Relaxed structures from a DFT study of these cases:
- the reaction O-H* + TiCl4 → O-TiCl3* + HCl at a full inhibitor layer of bis(dimethylamino)dimethylsilane (bound by SiMe2(NMe2)2 + H* → SiC4H12N* + C2H7N; 2.1 per nm²), less one molecule per cell, on amorphous SiO2 with 4.1 OH per nm²
- TiCl4 adsorbed on a full inhibitor layer of bis(dimethylamino)dimethylsilane (bound by SiMe2(NMe2)2 + H* → SiC4H12N* + C2H7N; 2.1 per nm²), less one molecule per cell, on amorphous SiO2 with 4.1 OH per nm²
- the reaction O-[C4H12NSi]* + TiCl4 → O-TiCl3* + [C4H12NSi]Cl at a full inhibitor layer of bis(dimethylamino)dimethylsilane (bound by SiMe2(NMe2)2 + H* → SiC4H12N* + C2H7N; 2.1 per nm²), less one molecule per cell, on amorphous SiO2 with 4.1 OH per nm²
- the reaction O-H* + TiCl4 → O-TiCl3* + HCl at a full inhibitor layer of bis(dimethylamino)dimethylsilane (bound by SiMe2(NMe2)2 + H* → SiC4H12N* + C2H7N; 2.1 per nm²) on amorphous SiO2 with 4.1 OH per nm²
- TiCl4 adsorbed on a full inhibitor layer of bis(dimethylamino)dimethylsilane (bound by SiMe2(NMe2)2 + H* → SiC4H12N* + C2H7N; 2.1 per nm²) on amorphous SiO2 with 4.1 OH per nm²
- the reaction O-[C4H12NSi]* + TiCl4 → O-TiCl3* + [C4H12NSi]Cl at a full inhibitor layer of bis(dimethylamino)dimethylsilane (bound by SiMe2(NMe2)2 + H* → SiC4H12N* + C2H7N; 2.1 per nm²) on amorphous SiO2 with 4.1 OH per nm²

They can include metastable forms and reference structures, such as a clean host or a free molecule. Learned potentials proposed many of the starting structures, and made any amorphous part.

A slab (C8H34N2O60Si31), relaxed in r2SCAN+rVV10 with the first 34 atoms held:
135
Lattice="12.0481 0 0 -0.1842 12.0409 0 0 0 27.5" pbc="T T F"
H 6.495 8.504 6
H 1.397 2.37 6.221
H 5.891 4.253 6.189
H 11.44 11.547 6.235
O 0.269 11.591 6.618
O 0.771 2.226 6.933
O 8.161 3.645 7.092
H 10.633 4.226 7.212
Si 6.606 3.958 7.436
Si 6.571 8.685 7.449
Si 0.771 0.764 7.654
O 7.192 10.182 7.743
H 2.94 4.14 7.884
Si 9.444 3.98 8.027
O 5.941 2.668 8.148
O 7.549 7.546 8.092
O 5.076 8.57 8.086
O 2.237 0.405 8.21
O 6.488 5.182 8.481
O 9.145 0.083 8.704
O 11.695 0.874 8.784
O 9.067 5.368 8.81
O 3.884 10.753 8.875
O 9.703 2.679 8.951
Si 7.654 6.183 8.968
Si 7.948 10.878 9
Si 3.326 0.06 9.347
Si 10.2 1.178 9.301
Si 4.285 9.267 9.312
O 8.806 9.659 9.647
O 2.968 8.441 9.835
O 6.863 11.426 10.101
O 5.329 9.28 10.562
O 2.308 11.819 10.685
Si 3.018 4.295 9.33
O 3.01 5.89 9.471
O 4.473 1.164 9.662
Si 5.365 2.515 9.663
O 4.388 3.748 9.991
O 1.811 3.581 10.144
O 7.318 6.455 10.525
Si 2.847 7.024 10.578
O 6.557 2.634 10.772
O 10.342 1.075 10.899
Si 9.186 9.486 11.224
O 1.401 6.801 11.282
O 11.742 3.254 11.54
O 10.658 10.032 11.522
O 4.13 7.036 11.585
Si 1.312 3.306 11.663
O 9.008 7.972 11.736
Si 7.086 11.493 11.707
O 9.069 3.159 11.838
Si 10.489 2.317 11.924
Si 4.967 8.403 11.92
O 7.964 0.86 12.022
Si 7.601 2.424 11.992
Si 7.667 7.09 11.965
Si 2.004 0.28 12.141
O 8.143 10.351 12.109
O 1.97 1.917 12.217
O 0.316 11.814 12.357
O 6.403 7.964 12.518
O 1.703 4.579 12.623
Si 1.164 6.121 12.742
O 5.839 11.365 12.725
Si 11.412 10.611 12.831
O 3.992 9.257 12.877
O 7.968 5.972 13.07
O 11.703 6.119 13.345
O 2.738 11.604 13.268
O 10.769 1.803 13.409
O 0.24 9.354 13.352
O 7.063 2.787 13.472
H 9.306 3.863 13.571
O 1.933 7.172 13.732
H 5.02 5.622 13.786
O 10.368 11.247 13.915
Si 3.365 10.276 13.973
Si 1.136 8.466 14.37
H 7.983 10.419 14.422
Si 5.936 11.343 14.386
Si 10.297 0.719 14.527
O 9.311 4.215 14.471
Si 8.573 5.662 14.542
H 4.811 4.116 14.675
O 8.725 1.026 14.757
Si 7.363 1.91 14.845
C 4.74 5.203 14.756
O 6.184 0.81 14.938
H 0.984 2.636 14.878
H 3.696 5.476 14.928
Si 11.308 6.448 14.918
O 2.282 9.479 14.893
O 7.139 10.392 14.883
O 4.553 10.736 14.946
O 9.718 6.742 14.966
H 2.364 3.705 15.147
H 6.001 8.222 15.28
O 0.083 7.786 15.402
C 1.597 3.113 15.646
O 7.432 5.601 15.667
O 11.156 0.856 15.864
O 11.713 5.221 15.855
H 7.485 3.756 16.101
Si 5.828 5.905 16.082
H 2.1 2.316 16.199
O 7.265 2.815 16.162
C 5.667 7.741 16.201
H 11.169 1.731 16.355
H 4.625 8.025 16.37
Si 0.518 4.143 16.743
H 4.16 3.702 16.933
H 6.263 8.17 17.008
H 9.708 4.261 17.1
N 11.391 3.056 17.466
N 5.548 5.137 17.581
H 2.239 5.71 17.583
C 4.811 3.905 17.783
H 5.479 3.045 17.908
C 10.096 3.602 17.875
H 9.378 2.79 18.016
C 1.446 5.107 18.032
H 0.86 1.79 18.213
C 11.941 2.192 18.516
H 6.954 6.382 18.532
H 0.768 5.787 18.555
H 11.272 1.344 18.685
H 4.184 3.987 18.678
C 6.397 5.461 18.713
H 10.165 4.167 18.815
H 1.912 4.457 18.774
H 7.126 4.661 18.912
H 0.017 2.728 19.466
H 5.801 5.601 19.623

A slab (C8Cl4H34N2O60Si31Ti), relaxed in r2SCAN+rVV10 with the first 34 atoms held:
140
Lattice="12.0481 0 0 -0.1842 12.0409 0 0 0 27.5" pbc="T T F"
H 6.495 8.504 6
H 1.397 2.37 6.221
H 5.891 4.253 6.189
H 11.44 11.547 6.235
O 0.269 11.591 6.618
O 0.771 2.226 6.933
O 8.161 3.645 7.092
H 10.633 4.226 7.212
Si 6.606 3.958 7.436
Si 6.571 8.685 7.449
Si 0.771 0.764 7.654
O 7.192 10.182 7.743
H 2.94 4.14 7.884
Si 9.444 3.98 8.027
O 5.941 2.668 8.148
O 7.549 7.546 8.092
O 5.076 8.57 8.086
O 2.237 0.405 8.21
O 6.488 5.182 8.481
O 9.145 0.083 8.704
O 11.695 0.874 8.784
O 9.067 5.368 8.81
O 3.884 10.753 8.875
O 9.703 2.679 8.951
Si 7.654 6.183 8.968
Si 7.948 10.878 9
Si 3.326 0.06 9.347
Si 10.2 1.178 9.301
Si 4.285 9.267 9.312
O 8.806 9.659 9.647
O 2.968 8.441 9.835
O 6.863 11.426 10.101
O 5.329 9.28 10.562
O 2.308 11.819 10.685
Si 3.01 4.302 9.34
O 2.97 5.892 9.526
O 4.475 1.167 9.666
Si 5.372 2.518 9.672
O 4.388 3.751 9.989
O 1.8 3.587 10.154
O 7.304 6.469 10.516
Si 2.824 7.043 10.622
O 6.561 2.635 10.8
O 10.361 1.075 10.897
Si 9.206 9.468 11.207
O 1.398 6.835 11.383
O 10.708 9.982 11.403
O 11.763 3.248 11.613
O 4.116 7.061 11.619
Si 1.334 3.327 11.687
O 9.01 7.961 11.74
Si 7.114 11.49 11.704
O 9.104 3.151 11.852
Si 4.966 8.425 11.931
O 7.994 0.857 12.019
Si 10.512 2.29 11.954
Si 7.633 2.422 12.006
Si 7.653 7.093 11.959
Si 2.02 0.313 12.13
O 8.177 10.347 12.095
O 2.019 1.945 12.217
O 0.316 11.873 12.309
O 6.407 7.988 12.518
O 1.744 4.601 12.639
Si 11.466 10.595 12.692
O 5.878 11.367 12.736
Si 1.202 6.129 12.849
O 4.002 9.302 12.88
O 7.918 5.942 13.041
O 0.416 9.399 13.135
O 2.757 11.662 13.267
O 10.772 1.733 13.432
O 7.151 2.764 13.511
H 9.429 3.941 13.599
O 11.776 6.048 13.554
O 10.338 11.138 13.733
O 1.957 7.207 13.823
Si 3.391 10.339 13.972
H 4.792 5.264 14.213
Si 1.175 8.573 14.305
H 7.944 10.248 14.308
Si 5.984 11.337 14.396
Si 10.334 0.557 14.475
O 9.419 4.331 14.483
Si 8.562 5.717 14.513
O 8.805 0.96 14.823
H 1.054 2.087 14.767
O 9.633 6.909 14.826
Si 7.457 1.876 14.877
O 2.29 9.574 14.892
O 7.175 10.364 14.874
O 6.261 0.795 14.971
H 2.082 3.505 15
H 0.321 3.673 15.032
Si 11.224 6.683 14.976
H 5.667 8.021 15.045
O 4.577 10.782 14.951
C 1.153 3.027 15.312
H 4.862 3.887 15.313
C 4.707 4.967 15.263
O -0.032 8.083 15.265
H 3.688 5.188 15.592
O 11.293 0.405 15.738
O 7.458 5.6 15.661
H 7.589 3.748 16.092
C 5.657 7.751 16.103
O 7.392 2.803 16.182
O 11.551 5.809 16.323
Si 5.921 5.932 16.285
H 10.553 3.331 16.386
H 11.44 1.047 16.481
H 4.688 8.044 16.516
H 6.428 8.358 16.579
H 3.426 1.631 16.981
Si 1.229 2.683 17.119
H 2.171 0.422 17.258
H 9.669 2.142 17.349
C 10.483 2.871 17.37
C 2.513 1.42 17.545
H 4.963 3.587 17.614
N 11.735 2.19 17.721
N 5.885 5.449 17.917
Cl 1.902 4.484 18.009
Ti 11.824 6.559 17.959
Cl 10.224 8.059 17.997
H 10.222 3.642 18.099
Cl 1.595 7.776 18.183
C 5.489 4.138 18.392
H 2.775 1.409 18.604
H 6.875 7.194 18.558
H 6.356 3.537 18.697
C 6.607 6.204 18.927
H 10.809 0.818 19.011
C 11.635 1.535 19.026
H 7.535 5.697 19.23
H 0.501 0.991 19.256
H 4.818 4.232 19.254
H 11.447 2.262 19.823
Cl 11.273 5.43 19.777
H 5.99 6.334 19.823

A slab (C4Cl3H22NO60Si30Ti), relaxed in r2SCAN+rVV10 with the first 34 atoms held:
121
Lattice="12.0481 0 0 -0.1842 12.0409 0 0 0 27.5" pbc="T T F"
H 6.495 8.504 6
H 1.397 2.37 6.221
H 5.891 4.253 6.189
H 11.44 11.547 6.235
O 0.269 11.591 6.618
O 0.771 2.226 6.933
O 8.161 3.645 7.092
H 10.633 4.226 7.212
Si 6.606 3.958 7.436
Si 6.571 8.685 7.449
Si 0.771 0.764 7.654
O 7.192 10.182 7.743
H 2.94 4.14 7.884
Si 9.444 3.98 8.027
O 5.941 2.668 8.148
O 7.549 7.546 8.092
O 5.076 8.57 8.086
O 2.237 0.405 8.21
O 6.488 5.182 8.481
O 9.145 0.083 8.704
O 11.695 0.874 8.784
O 9.067 5.368 8.81
O 3.884 10.753 8.875
O 9.703 2.679 8.951
Si 7.654 6.183 8.968
Si 7.948 10.878 9
Si 3.326 0.06 9.347
Si 10.2 1.178 9.301
Si 4.285 9.267 9.312
O 8.806 9.659 9.647
O 2.968 8.441 9.835
O 6.863 11.426 10.101
O 5.329 9.28 10.562
O 2.308 11.819 10.685
Si 3.018 4.298 9.336
O 3.014 5.893 9.482
O 4.476 1.163 9.663
Si 5.37 2.513 9.668
O 4.388 3.744 9.992
O 1.808 3.606 10.166
O 7.308 6.465 10.518
Si 2.85 7.028 10.588
O 6.558 2.631 10.788
O 10.339 1.068 10.899
Si 9.192 9.474 11.215
O 1.411 6.809 11.305
O 10.679 10.006 11.456
O 11.743 3.236 11.563
O 4.131 7.044 11.596
Si 1.31 3.315 11.684
O 9.006 7.965 11.744
Si 7.093 11.487 11.707
Si 10.493 2.295 11.941
O 9.08 3.148 11.856
Si 4.966 8.414 11.927
O 7.97 0.853 12.029
Si 7.609 2.418 12.007
Si 7.656 7.088 11.962
Si 2.009 0.298 12.135
O 8.159 10.348 12.105
O 1.99 1.932 12.222
O 0.309 11.846 12.315
O 6.405 7.977 12.52
O 1.668 4.588 12.657
Si 11.442 10.602 12.748
O 5.85 11.351 12.727
Si 1.152 6.133 12.762
O 3.985 9.27 12.877
O 7.939 5.945 13.045
O 0.328 9.373 13.231
O 11.669 6.167 13.329
O 2.731 11.619 13.267
O 10.771 1.761 13.425
O 7.1 2.772 13.5
H 9.345 3.884 13.615
H 4.902 5.498 13.742
O 1.91 7.167 13.777
O 10.367 11.184 13.826
Si 3.365 10.296 13.974
Si 1.14 8.511 14.336
H 7.913 10.259 14.306
Si 5.946 11.328 14.39
Si 10.295 0.626 14.488
O 9.345 4.271 14.501
Si 8.523 5.677 14.535
H 4.94 3.948 14.582
C 4.721 5.01 14.705
O 8.75 0.984 14.779
Si 7.396 1.884 14.869
H 3.656 5.114 14.926
Si 11.223 6.596 14.855
O 9.632 6.822 14.918
O 2.277 9.505 14.893
O 7.141 10.359 14.872
O 4.55 10.75 14.948
O 6.213 0.789 14.952
H 5.868 8.128 15.187
O -0.01 7.929 15.327
O 7.377 5.607 15.642
O 11.181 0.613 15.827
Cl 1.609 2.897 15.798
O 11.687 5.416 15.883
Si 5.741 5.817 16.029
H 7.551 3.72 16.15
C 5.471 7.646 16.083
H 4.403 7.868 16.144
O 7.334 2.78 16.19
H 11.019 1.28 16.503
H 4.345 3.447 16.838
H 5.955 8.128 16.934
Ti 0.347 4.238 16.969
N 5.464 5.081 17.539
C 4.831 3.793 17.749
Cl 10.765 3.119 17.949
H 5.559 3.03 18.049
Cl 1.54 5.316 18.44
H 4.069 3.868 18.534
H 6.613 6.53 18.546
C 6.129 5.57 18.733
H 6.898 4.867 19.079
H 5.412 5.708 19.551

A slab (C8Cl4H34N2O60Si31Ti), relaxed in r2SCAN+rVV10 with the first 34 atoms held:
140
Lattice="12.0481 0 0 -0.1842 12.0409 0 0 0 27.5" pbc="T T F"
H 6.495 8.504 6
H 1.397 2.37 6.221
H 5.891 4.253 6.189
H 11.44 11.547 6.235
O 0.269 11.591 6.618
O 0.771 2.226 6.933
O 8.161 3.645 7.092
H 10.633 4.226 7.212
Si 6.606 3.958 7.436
Si 6.571 8.685 7.449
Si 0.771 0.764 7.654
O 7.192 10.182 7.743
H 2.94 4.14 7.884
Si 9.444 3.98 8.027
O 5.941 2.668 8.148
O 7.549 7.546 8.092
O 5.076 8.57 8.086
O 2.237 0.405 8.21
O 6.488 5.182 8.481
O 9.145 0.083 8.704
O 11.695 0.874 8.784
O 9.067 5.368 8.81
O 3.884 10.753 8.875
O 9.703 2.679 8.951
Si 7.654 6.183 8.968
Si 7.948 10.878 9
Si 3.326 0.06 9.347
Si 10.2 1.178 9.301
Si 4.285 9.267 9.312
O 8.806 9.659 9.647
O 2.968 8.441 9.835
O 6.863 11.426 10.101
O 5.329 9.28 10.562
O 2.308 11.819 10.685
Si 3.014 4.283 9.328
O 2.991 5.878 9.489
O 4.473 1.165 9.659
Si 5.366 2.515 9.668
O 4.389 3.751 9.987
O 1.805 3.545 10.113
O 7.322 6.435 10.532
Si 2.814 7.029 10.571
O 6.544 2.621 10.796
O 10.327 1.074 10.9
Si 9.178 9.471 11.224
O 1.365 6.829 11.265
O 11.724 3.254 11.511
O 10.653 10.008 11.518
Si 1.294 3.297 11.633
O 4.102 7.044 11.59
O 8.993 7.961 11.74
Si 7.085 11.492 11.704
O 9.052 3.166 11.829
Si 10.469 2.328 11.915
Si 4.966 8.414 11.922
Si 7.598 2.425 12.011
Si 7.665 7.058 11.984
Si 1.988 0.278 12.137
O 7.956 0.855 12.053
O 8.137 10.344 12.107
O 1.941 1.913 12.208
O 0.304 11.798 12.343
O 6.39 7.942 12.511
O 1.68 4.591 12.558
Si 1.137 6.122 12.718
O 5.822 11.347 12.699
H 4.423 5.683 12.785
Si 11.402 10.597 12.826
O 3.983 9.266 12.868
O 7.983 5.965 13.106
O 11.69 6.098 13.34
O 2.718 11.602 13.267
O 10.751 1.829 13.406
O 0.219 9.343 13.368
O 7.103 2.766 13.514
Cl 4.801 4.711 13.555
O 1.925 7.165 13.702
H 9.32 3.88 13.772
O 10.346 11.251 13.886
Si 3.348 10.277 13.971
H 7.934 10.329 14.299
Si 1.133 8.449 14.369
Si 5.927 11.316 14.355
Si 10.346 0.719 14.529
Si 8.503 5.708 14.632
H 1.251 2.826 14.733
O 9.123 4.2 14.66
O 7.13 10.355 14.83
O 6.218 0.779 14.909
O 8.788 1.054 14.852
Si 7.402 1.88 14.855
Si 11.306 6.424 14.919
O 9.731 6.744 14.949
O 2.275 9.467 14.887
O 4.537 10.752 14.936
H 5.632 8.194 14.968
H 2.523 4.012 15.056
O 0.102 7.749 15.407
C 1.813 3.327 15.523
H 4.571 6.947 15.622
O 7.386 5.885 15.749
O 11.288 0.814 15.805
O 11.686 5.177 15.843
C 5.29 7.724 15.89
H 2.395 2.563 16.042
O 7.214 2.713 16.248
H 11.417 1.689 16.305
H 8.416 8.754 16.31
H 4.778 8.483 16.484
Si 0.645 4.179 16.67
Si 6.745 7.014 16.795
H 9.804 3.83 17.065
C 8.068 8.248 17.209
H 4.591 5.287 17.344
N 11.681 2.927 17.376
H 2.006 6.034 17.527
H 8.934 7.77 17.674
Ti 6.637 2.098 17.816
C 10.34 3.282 17.838
Cl 4.445 2.023 17.878
H 7.691 9.014 17.891
H 1.329 1.853 18.041
C 1.483 5.188 17.981
Cl 7.432 0.076 18.063
H 9.788 2.361 18.054
C 4.89 5.69 18.314
N 6.22 6.264 18.251
C 0.329 2.119 18.387
H 2.218 4.604 18.538
H 11.826 1.191 18.555
H 4.134 6.426 18.625
H 0.758 5.593 18.692
H 10.357 3.877 18.76
H 4.861 4.867 19.037
H 0.42 2.648 19.343
Cl 7.361 3.299 19.491
H 7.707 7.047 19.515
C 6.679 6.693 19.558
H 6.056 7.5 19.975
H 6.643 5.857 20.264

A slab (C8Cl3H33N2O60Si31Ti), relaxed in r2SCAN+rVV10 with the first 34 atoms held:
138
Lattice="12.0481 0 0 -0.1842 12.0409 0 0 0 27.5" pbc="T T F"
H 6.495 8.504 6
H 1.397 2.37 6.221
H 5.891 4.253 6.189
H 11.44 11.547 6.235
O 0.269 11.591 6.618
O 0.771 2.226 6.933
O 8.161 3.645 7.092
H 10.633 4.226 7.212
Si 6.606 3.958 7.436
Si 6.571 8.685 7.449
Si 0.771 0.764 7.654
O 7.192 10.182 7.743
H 2.94 4.14 7.884
Si 9.444 3.98 8.027
O 5.941 2.668 8.148
O 7.549 7.546 8.092
O 5.076 8.57 8.086
O 2.237 0.405 8.21
O 6.488 5.182 8.481
O 9.145 0.083 8.704
O 11.695 0.874 8.784
O 9.067 5.368 8.81
O 3.884 10.753 8.875
O 9.703 2.679 8.951
Si 7.654 6.183 8.968
Si 7.948 10.878 9
Si 3.326 0.06 9.347
Si 10.2 1.178 9.301
Si 4.285 9.267 9.312
O 8.806 9.659 9.647
O 2.968 8.441 9.835
O 6.863 11.426 10.101
O 5.329 9.28 10.562
O 2.308 11.819 10.685
Si 3.02 4.294 9.327
O 3.015 5.888 9.468
O 4.473 1.164 9.66
Si 5.364 2.514 9.665
O 4.389 3.748 9.991
O 1.811 3.573 10.129
O 7.326 6.44 10.531
Si 2.846 7.024 10.573
O 6.545 2.627 10.788
O 10.326 1.082 10.901
Si 9.176 9.472 11.225
O 1.393 6.801 11.26
O 11.725 3.269 11.502
O 10.65 10.016 11.515
Si 1.295 3.308 11.643
O 4.122 7.036 11.588
O 8.994 7.964 11.749
Si 7.083 11.497 11.704
O 9.049 3.174 11.832
Si 10.47 2.343 11.905
Si 4.964 8.4 11.92
Si 7.593 2.435 12.008
Si 7.661 7.064 11.983
Si 1.987 0.282 12.134
O 7.948 0.865 12.058
O 8.137 10.351 12.108
O 1.943 1.919 12.212
O 0.299 11.812 12.334
O 6.401 7.959 12.513
O 1.686 4.58 12.601
Si 1.151 6.123 12.718
O 5.819 11.356 12.698
Si 11.397 10.613 12.819
O 3.987 9.267 12.867
O 7.959 5.952 13.098
O 11.688 6.12 13.311
O 2.713 11.605 13.267
O 10.763 1.854 13.398
O 0.22 9.363 13.362
O 7.059 2.793 13.498
O 1.919 7.172 13.71
H 9.384 3.872 13.792
O 10.339 11.272 13.875
Si 3.349 10.278 13.965
H 7.914 10.311 14.266
Si 1.127 8.463 14.361
Si 5.925 11.324 14.353
Si 10.346 0.743 14.511
Si 8.494 5.692 14.618
O 9.113 4.184 14.663
O 8.787 1.091 14.822
Si 7.392 1.903 14.837
O 7.132 10.367 14.827
O 6.222 0.788 14.906
Si 11.299 6.439 14.888
O 9.718 6.734 14.931
H 5.605 8.197 14.941
O 2.273 9.474 14.885
O 4.535 10.759 14.935
H 1.904 3.106 14.98
H 2.669 4.669 15.276
H 4.584 6.842 15.418
O 0.08 7.768 15.391
O 7.364 5.852 15.727
O 11.297 0.834 15.783
C 2.187 3.815 15.761
O 11.705 5.184 15.793
C 5.229 7.639 15.798
H 11.527 1.718 16.213
O 7.217 2.727 16.24
H 8.309 8.736 16.314
H 2.938 3.337 16.393
H 4.619 8.317 16.398
Si 0.717 4.366 16.741
Si 6.666 6.962 16.756
H 9.962 3.77 17.126
C 7.953 8.221 17.205
N 11.895 2.948 17.301
H 4.469 5.268 17.265
H 8.817 7.758 17.687
H 1.614 1.908 17.812
Ti 6.792 2.095 17.846
C 10.551 3.188 17.835
H 1.644 6.39 17.795
H 7.547 8.977 17.88
Cl 7.705 0.119 18.038
H 10.054 2.226 17.99
Cl 4.618 1.877 18.061
C 0.624 2.105 18.222
C 1.181 5.47 18.16
C 4.777 5.634 18.246
N 6.108 6.205 18.197
H 0.118 1.145 18.349
H 4.027 6.364 18.587
H 0.301 5.754 18.742
H 10.57 3.708 18.802
H 1.892 4.986 18.834
H 4.747 4.786 18.94
H 0.737 2.568 19.211
Cl 7.57 3.357 19.451
C 6.557 6.622 19.512
H 7.596 6.945 19.488
H 5.95 7.446 19.918
H 6.485 5.787 20.216

A slab (C8Cl4H34N2O60Si31Ti), relaxed in r2SCAN+rVV10 with the first 34 atoms held:
140
Lattice="12.0481 0 0 -0.1842 12.0409 0 0 0 27.5" pbc="T T F"
H 6.495 8.504 6
H 1.397 2.37 6.221
H 5.891 4.253 6.189
H 11.44 11.547 6.235
O 0.269 11.591 6.618
O 0.771 2.226 6.933
O 8.161 3.645 7.092
H 10.633 4.226 7.212
Si 6.606 3.958 7.436
Si 6.571 8.685 7.449
Si 0.771 0.764 7.654
O 7.192 10.182 7.743
H 2.94 4.14 7.884
Si 9.444 3.98 8.027
O 5.941 2.668 8.148
O 7.549 7.546 8.092
O 5.076 8.57 8.086
O 2.237 0.405 8.21
O 6.488 5.182 8.481
O 9.145 0.083 8.704
O 11.695 0.874 8.784
O 9.067 5.368 8.81
O 3.884 10.753 8.875
O 9.703 2.679 8.951
Si 7.654 6.183 8.968
Si 7.948 10.878 9
Si 3.326 0.06 9.347
Si 10.2 1.178 9.301
Si 4.285 9.267 9.312
O 8.806 9.659 9.647
O 2.968 8.441 9.835
O 6.863 11.426 10.101
O 5.329 9.28 10.562
O 2.308 11.819 10.685
Si 3.006 4.297 9.329
O 3.008 5.892 9.471
O 4.472 1.163 9.661
Si 5.356 2.518 9.656
O 4.373 3.744 9.99
O 1.793 3.593 10.144
O 7.316 6.453 10.523
Si 2.849 7.026 10.578
O 6.55 2.646 10.752
O 10.359 1.103 10.903
Si 9.181 9.482 11.223
O 1.403 6.81 11.282
O 10.658 10.031 11.496
O 11.741 3.28 11.579
O 4.128 7.037 11.59
Si 1.309 3.319 11.669
O 9.002 7.971 11.746
Si 7.091 11.501 11.708
O 9.059 3.178 11.776
Si 7.616 2.447 11.949
Si 10.467 2.357 11.934
Si 4.976 8.399 11.922
O 7.961 0.876 11.998
Si 7.672 7.066 11.968
Si 2.007 0.297 12.134
O 8.147 10.357 12.113
O 1.979 1.932 12.214
O 0.315 11.837 12.34
O 6.406 7.939 12.525
O 1.723 4.593 12.622
Si 1.175 6.13 12.741
O 5.855 11.37 12.744
Si 11.425 10.618 12.79
O 4.008 9.263 12.882
O 7.996 5.917 13.044
O 11.717 6.133 13.346
O 0.273 9.369 13.292
O 2.741 11.615 13.258
O 10.75 1.807 13.42
O 7.042 2.788 13.428
O 1.941 7.185 13.733
O 10.381 11.241 13.884
Si 3.364 10.289 13.965
H 5.072 4.721 14.307
Si 1.144 8.493 14.34
H 7.929 10.339 14.428
Si 5.92 11.337 14.405
Si 10.246 0.698 14.482
Si 8.559 5.731 14.549
O 8.666 0.972 14.687
O 9.242 4.239 14.67
Si 7.325 1.873 14.753
O 6.135 0.823 14.942
H 1.987 3.678 14.903
Si 11.302 6.514 14.901
O 9.716 6.819 14.883
O 2.277 9.5 14.883
O 7.109 10.384 14.927
O 4.535 10.742 14.958
H 10.057 4.222 15.203
C 4.785 4.666 15.362
H 3.756 5.019 15.434
H 4.921 7.763 15.39
O 0.061 7.857 15.366
H 0.827 2.563 15.616
O 7.382 5.854 15.613
H 4.807 3.621 15.668
C 1.588 3.313 15.849
H 8.113 3.558 15.791
O 11.01 0.893 15.888
O 11.617 5.266 15.869
O 7.379 2.93 16.011
Si 5.913 5.766 16.329
H 2.401 6.522 16.256
H 2.397 2.813 16.388
C 5.271 7.505 16.395
H 10.454 0.982 16.675
H 6.05 8.224 16.652
Si 0.83 4.681 16.846
H 4.427 7.646 17.07
C 1.88 6.188 17.155
H 1.273 7.027 17.499
H 0.413 2.034 17.785
Cl 5.256 2.015 17.872
Cl 9.232 4.117 17.873
H 2.623 5.978 17.921
N 6.225 5.132 17.995
Cl 8.414 0.921 18.131
Ti 7.304 2.906 18.193
H 4.224 4.424 18.175
H 7.95 6.371 18.164
N 0.355 4.059 18.353
C 0.17 2.65 18.649
C 4.929 5.047 18.72
C 7.044 6.148 18.72
H 11.182 2.438 18.943
H 4.509 6.049 18.859
H 6.466 7.067 18.855
H 0.193 5.954 19.259
H 0.822 2.345 19.477
C 0.083 4.898 19.506
H 5.086 4.606 19.704
H 7.319 5.762 19.7
H 11.111 4.744 19.875
H 0.776 4.666 20.325
Cl 7.227 3.138 20.396
